Relaxed structures from a DFT study of CH3NH2 adsorbed on Al/Sc-terminated Al3Sc(111)

They can include metastable forms and reference structures, such as a clean host or a free molecule. Learned potentials proposed many of the starting structures, and made any amorphous part.

A slab (Al48CH5NSc16), relaxed in rev-vdW-DF2 with the first 32 atoms held:
71
Lattice="11.5808 0 0 -5.7904 10.0292 0 0 0 25" pbc="T T F"
Sc 0 0 6
Al 2.895 0 6
Sc 5.79 0 6
Al 8.686 0 6
Al -1.448 2.507 6
Al 1.448 2.507 6
Al 4.343 2.507 6
Al 7.238 2.507 6
Sc -2.895 5.015 6
Al 0 5.015 6
Sc 2.895 5.015 6
Al 5.79 5.015 6
Al -4.343 7.522 6
Al -1.448 7.522 6
Al 1.448 7.522 6
Al 4.343 7.522 6
Al 1.448 0.836 8.364
Al 4.343 0.836 8.364
Al 7.238 0.836 8.364
Al 10.133 0.836 8.364
Sc 0 3.343 8.364
Al 2.895 3.343 8.364
Sc 5.79 3.343 8.364
Al 8.686 3.343 8.364
Al -1.448 5.85 8.364
Al 1.448 5.85 8.364
Al 4.343 5.85 8.364
Al 7.238 5.85 8.364
Sc -2.895 8.358 8.364
Al 0 8.358 8.364
Sc 2.895 8.358 8.364
Al 5.79 8.358 8.364
Sc 2.892 1.67 10.711
Sc 8.68 1.674 10.712
Sc -0.006 6.69 10.712
Sc 5.79 6.69 10.711
Al -0.005 1.71 10.769
Al 5.787 1.711 10.772
Al -1.426 4.164 10.764
Al 1.432 4.172 10.799
Al 4.347 4.175 10.791
Al 7.203 4.162 10.77
Al -2.898 6.723 10.766
Al 2.892 6.704 10.796
Al -4.32 9.181 10.76
Al -1.479 9.179 10.765
Al 1.472 9.181 10.766
Al 4.307 9.178 10.769
Sc 0 0 13.051
Sc 5.787 0.001 13.055
Sc 8.683 5.017 13.053
Al -1.437 2.52 13.243
Al 1.414 2.492 13.209
Al 4.377 2.505 13.201
Al -0.037 4.983 13.194
Sc 2.894 5.018 13.249
Al 5.811 4.984 13.19
Al -4.326 7.542 13.244
Al 1.458 7.57 13.2
Al 4.336 7.562 13.202
Al -2.904 10.005 13.242
Al 2.89 10.014 13.244
Al 7.229 2.513 13.259
Al -1.461 7.53 13.259
N 2.805 4.973 15.608
H 2.706 3.974 15.824
H 1.893 5.393 15.821
H 4.817 5.109 16.231
H 3.927 6.646 16.239
C 3.851 5.574 16.467
H 3.636 5.445 17.54

A slab (Al48CH5NSc16), relaxed in rev-vdW-DF2 with the first 32 atoms held:
71
Lattice="11.5808 0 0 -5.7904 10.0292 0 0 0 25" pbc="T T F"
Sc 0 0 6
Al 2.895 0 6
Sc 5.79 0 6
Al 8.686 0 6
Al -1.448 2.507 6
Al 1.448 2.507 6
Al 4.343 2.507 6
Al 7.238 2.507 6
Sc -2.895 5.015 6
Al 0 5.015 6
Sc 2.895 5.015 6
Al 5.79 5.015 6
Al -4.343 7.522 6
Al -1.448 7.522 6
Al 1.448 7.522 6
Al 4.343 7.522 6
Al 1.448 0.836 8.364
Al 4.343 0.836 8.364
Al 7.238 0.836 8.364
Al 10.133 0.836 8.364
Sc 0 3.343 8.364
Al 2.895 3.343 8.364
Sc 5.79 3.343 8.364
Al 8.686 3.343 8.364
Al -1.448 5.85 8.364
Al 1.448 5.85 8.364
Al 4.343 5.85 8.364
Al 7.238 5.85 8.364
Sc -2.895 8.358 8.364
Al 0 8.358 8.364
Sc 2.895 8.358 8.364
Al 5.79 8.358 8.364
Sc 2.891 1.669 10.709
Sc 8.681 1.675 10.713
Sc -0.006 6.691 10.709
Sc 5.79 6.691 10.709
Al -0.004 1.712 10.773
Al 5.787 1.711 10.772
Al -1.427 4.166 10.762
Al 1.433 4.172 10.796
Al 4.347 4.177 10.796
Al 7.202 4.162 10.772
Al -2.898 6.723 10.765
Al 2.893 6.705 10.799
Al -4.321 9.181 10.76
Al -1.481 9.178 10.766
Al 1.472 9.182 10.767
Al 4.308 9.179 10.77
Sc 0.001 0.002 13.053
Sc 5.787 0.002 13.056
Sc 8.682 5.017 13.053
Al -1.436 2.522 13.245
Al 1.418 2.494 13.218
Al 4.373 2.503 13.195
Al -0.039 4.982 13.18
Al 5.808 4.991 13.2
Al -4.326 7.543 13.24
Al 1.455 7.57 13.2
Al 4.342 7.561 13.205
Al -2.905 10.005 13.24
Al 2.889 10.014 13.244
Al 7.227 2.515 13.26
Sc 2.889 5.018 13.252
Al -1.462 7.531 13.258
N 2.984 5.044 15.61
H 3.593 4.25 15.837
H 3.534 5.885 15.82
H 1.201 4.1 16.232
H 1.141 5.875 16.215
C 1.772 5.01 16.461
H 2.013 5.029 17.535

A slab (Al48CH5NSc16), relaxed in rev-vdW-DF2 with the first 32 atoms held:
71
Lattice="11.5808 0 0 -5.7904 10.0292 0 0 0 25" pbc="T T F"
Sc 0 0 6
Al 2.895 0 6
Sc 5.79 0 6
Al 8.686 0 6
Al -1.448 2.507 6
Al 1.448 2.507 6
Al 4.343 2.507 6
Al 7.238 2.507 6
Sc -2.895 5.015 6
Al 0 5.015 6
Sc 2.895 5.015 6
Al 5.79 5.015 6
Al -4.343 7.522 6
Al -1.448 7.522 6
Al 1.448 7.522 6
Al 4.343 7.522 6
Al 1.448 0.836 8.364
Al 4.343 0.836 8.364
Al 7.238 0.836 8.364
Al 10.133 0.836 8.364
Sc 0 3.343 8.364
Al 2.895 3.343 8.364
Sc 5.79 3.343 8.364
Al 8.686 3.343 8.364
Al -1.448 5.85 8.364
Al 1.448 5.85 8.364
Al 4.343 5.85 8.364
Al 7.238 5.85 8.364
Sc -2.895 8.358 8.364
Al 0 8.358 8.364
Sc 2.895 8.358 8.364
Al 5.79 8.358 8.364
Sc 2.89 1.675 10.714
Sc 8.682 1.669 10.708
Sc 0.001 6.691 10.708
Sc 5.783 6.69 10.708
Al -0.004 1.712 10.772
Al 5.787 1.711 10.772
Al -1.445 4.178 10.792
Al 1.412 4.163 10.771
Al 4.365 4.165 10.765
Al 7.222 4.172 10.802
Al -2.897 6.705 10.801
Al 2.892 6.723 10.765
Al -4.32 9.182 10.765
Al -1.484 9.178 10.773
Al 1.47 9.181 10.76
Al 4.31 9.178 10.765
Sc 5.792 0 13.053
Sc 11.577 0.003 13.054
Sc 2.892 5.017 13.054
Al -1.417 2.505 13.195
Al 4.356 2.522 13.244
Al 7.21 2.489 13.214
Al 0.018 4.99 13.189
Al 5.753 4.989 13.194
Al 1.466 7.542 13.24
Al -4.339 7.57 13.192
Al -1.446 7.556 13.218
Al -2.901 10.012 13.245
Al 2.887 10.004 13.239
Al 1.436 2.514 13.262
Sc -2.896 5.017 13.255
Al 4.328 7.531 13.255
N 8.576 5.067 15.611
H 7.715 4.549 15.821
H -3.215 6.05 15.823
H -0.994 5.158 16.248
H -1.706 3.532 16.251
C -1.904 4.588 16.478
H -2.138 4.693 17.55
